Relaxed structures: In0.5Ga0.5As/GaAs0.3125Sb0.6875 on In0.25Ga0.75As(001)

Each layer is strained to the substrate's lattice, and an alloy is one quasirandom cell.

A superlattice of the two layers (As33Ga36In12Sb15), relaxed in r2SCAN:
96
Lattice="8.1459 0 0 0 8.1459 0 0 0 36.3685" pbc="T T T"
Ga 0.001 4.105 0.557
Ga 4.068 4.179 0.635
Ga 4.094 8.042 0.703
In 8.124 8.129 0.665
As 2.017 4.1 1.976
As 6.122 4.171 2.022
As 2.135 8.129 2.126
As 6.011 8.038 2.206
In 2.084 2.088 3.642
In 6.07 2.086 3.632
Ga 6.09 6.051 3.626
In 2.05 6.065 3.684
As 8.023 6.097 5.106
As 0.002 2.032 5.189
As 4.191 5.993 5.189
As 4.081 2.146 5.315
In 4.112 8.105 6.747
Ga 4.117 4.11 6.755
In 8.109 4.094 6.759
In 8.098 8.109 6.759
As 2.146 4.174 8.198
As 6.005 4.071 8.315
As 2.037 8.037 8.318
As 6.1 0.005 8.434
Ga 2.077 6.063 9.746
In 2.074 2.073 9.756
Ga 6.067 2.076 9.768
Ga 6.076 6.073 9.753
As 8.145 5.993 11.086
As 8.037 2.153 11.198
As 4.081 6.096 11.207
As 4.179 2.04 11.318
Ga 4.114 8.108 12.649
In 8.11 8.11 12.613
Ga 4.114 4.103 12.673
Ga 8.096 4.113 12.654
As 2.13 0.005 14.044
As 2.029 4.072 13.98
As 6.106 4.178 14.151
As 6.022 8.034 14.176
In 2.05 2.055 15.63
In 2.065 6.094 15.615
In 6.093 2.025 15.667
Ga 6.078 6.117 15.686
As 8.076 6.139 17.121
As 4.139 6.116 17.209
As 0.014 2.008 17.254
As 4.055 2.02 17.29
Ga 8.127 4.12 18.513
Ga 4.087 4.086 18.596
Ga 0.051 8.098 18.635
Ga 4.009 8.126 18.683
Sb 2.004 4.11 20.123
As 2.009 8.096 20.135
Sb 6.14 4.098 20.172
Sb 6.126 8.125 20.226
Ga 1.949 1.947 21.575
Ga 2.026 6.184 21.705
Ga 6.222 2.065 21.752
Ga 6.111 6.085 21.837
Sb 4.035 2.044 23.15
As 0.064 2.044 23.16
As 0.036 6.107 23.18
As 4.031 6.096 23.177
Ga 0.018 0.006 24.541
Ga 0.094 4.077 24.617
Ga 4.069 8.055 24.616
Ga 3.968 4.156 24.695
As 2.015 4.093 26.167
Sb 6.121 4.088 26.195
Sb 2.023 8.139 26.176
Sb 6.134 8.134 26.162
Ga 2.031 2.141 27.657
Ga 2.02 6.018 27.675
Ga 6.11 2.013 27.777
Ga 6.127 6.137 27.801
Sb 0.039 2.032 29.341
Sb 4.029 2.024 29.326
Sb 0.047 6.115 29.344
Sb 4.03 6.125 29.333
Ga -0.001 4.086 30.916
Ga 4.075 4.07 30.897
Ga 3.944 0.007 30.997
Ga 0.126 8.133 30.978
Sb 2.044 4.077 32.492
Sb 6.103 4.094 32.491
As 2.02 8.135 32.541
Sb 6.123 8.135 32.468
Ga 1.971 1.963 34.011
Ga 6.201 2.039 34.046
Ga 6.089 6.118 34.118
Ga 2.052 6.173 34.053
As 0.011 6.061 35.445
As 0.01 2.098 35.487
As 4.058 6.139 35.529
Sb 4.088 2.01 35.551
